Relaxed surfaces of Sr2La2O5 (C2/c)

Miller indices refer to the conventional cell with roughly a = 3.5 Å, b = 11.9 Å, c = 14.9 Å, beta = 96.0°. A slab's termination, or an adsorbate's site, needn't be the most stable one. Unless it was free, the lattice is the bulk crystal's, which may come from another functional.

A (001) slab (4 La, 10 O and 4 Sr atoms), relaxed in r2SCAN with the first 8 atoms held:
18
Lattice="3.5376 0 0 1.7688 5.9741 0 0 0 28.9606" pbc="T T F"
Sr 3.294 0 11.545
O 3.291 4.204 12.194
La 1.536 2.833 13.268
O 3.314 1.238 13.691
O 1.404 4.093 15.269
Sr 3.173 5.828 15.269
O 3.031 1.238 16.848
La 1.271 2.833 17.271
O 3.299 1.8 8.033
Sr 1.53 0.331 8.16
O 1.528 4.788 9.331
La 3.296 3.159 9.777
O 1.529 1.711 10.844
O 3.053 4.206 18.4
Sr 3.053 0.047 19.046
O 1.282 1.806 19.57
La 3.052 3.242 20.63
O 4.82 4.56 21.001

A (110) slab (16 La, 40 O and 16 Sr atoms), relaxed in r2SCAN with the first 26 atoms held:
72
Lattice="6.2304 0 0 0.1382 14.9061 0 0 0 29.1184" pbc="T T F"
O 2.522 10.984 12.33
O 3.109 5.107 12.427
O 3.029 1.944 12.599
Sr 4.291 7.241 12.864
Sr 4.36 14.694 12.864
O 5.553 12.538 13.129
O 5.472 9.375 13.302
O 6.06 3.497 13.398
La 1.075 5.491 13.691
La 1 1.482 13.82
O 2.16 14.007 14.04
O 2.093 7.852 14.074
Sr 3.683 10.915 14.518
Sr 3.894 3.46 14.601
O 5.485 6.523 15.044
O 5.418 0.368 15.079
La 0.347 12.893 15.299
La 0.272 8.884 15.428
O 1.517 10.878 15.721
O 2.105 5.001 15.817
O 2.025 1.837 15.989
Sr 3.287 7.134 16.254
Sr 3.356 14.588 16.254
O 4.549 12.432 16.52
O 4.468 9.268 16.692
O 5.056 3.391 16.788
Sr 5.365 3.533 8.193
O 1.118 6.919 8.417
O 1.069 0.353 8.457
La 2.056 13.103 8.578
La 1.932 9.057 8.689
O 3.123 11.054 8.698
O 4.172 5.131 9.338
O 4.123 2.024 9.43
Sr 5.259 7.248 9.584
Sr 5.358 14.818 9.597
O 0.798 3.583 9.841
O 0.281 12.652 9.837
O 0.159 9.418 10.005
La 2.052 5.59 10.125
La 1.995 1.59 10.232
O 3.033 8.112 10.492
O 3.151 13.896 10.465
Sr 4.584 11.068 10.758
Sr 4.802 3.568 11.362
O 0.189 0.447 11.7
O 0.236 6.634 11.672
La 1.33 12.971 11.982
La 1.243 9.018 12.098
La 0.105 5.358 17.02
La 0.017 1.405 17.136
O 1.111 7.741 17.446
O 1.158 13.928 17.419
Sr 2.776 10.807 17.757
Sr 2.993 3.307 18.36
O 4.544 6.263 18.627
O 4.426 0.48 18.654
La 5.583 12.785 18.886
La 5.526 8.785 18.994
O 1.188 4.958 19.114
O 1.066 1.723 19.281
O 0.549 10.792 19.277
Sr 2.319 7.127 19.535
Sr 2.358 14.463 19.522
O 3.455 12.351 19.688
O 3.405 9.244 19.78
O 4.454 3.322 20.42
La 5.646 5.318 20.43
La 5.521 1.272 20.54
O 0.229 7.456 20.701
O 0.278 14.022 20.661
Sr 2.212 10.842 20.926
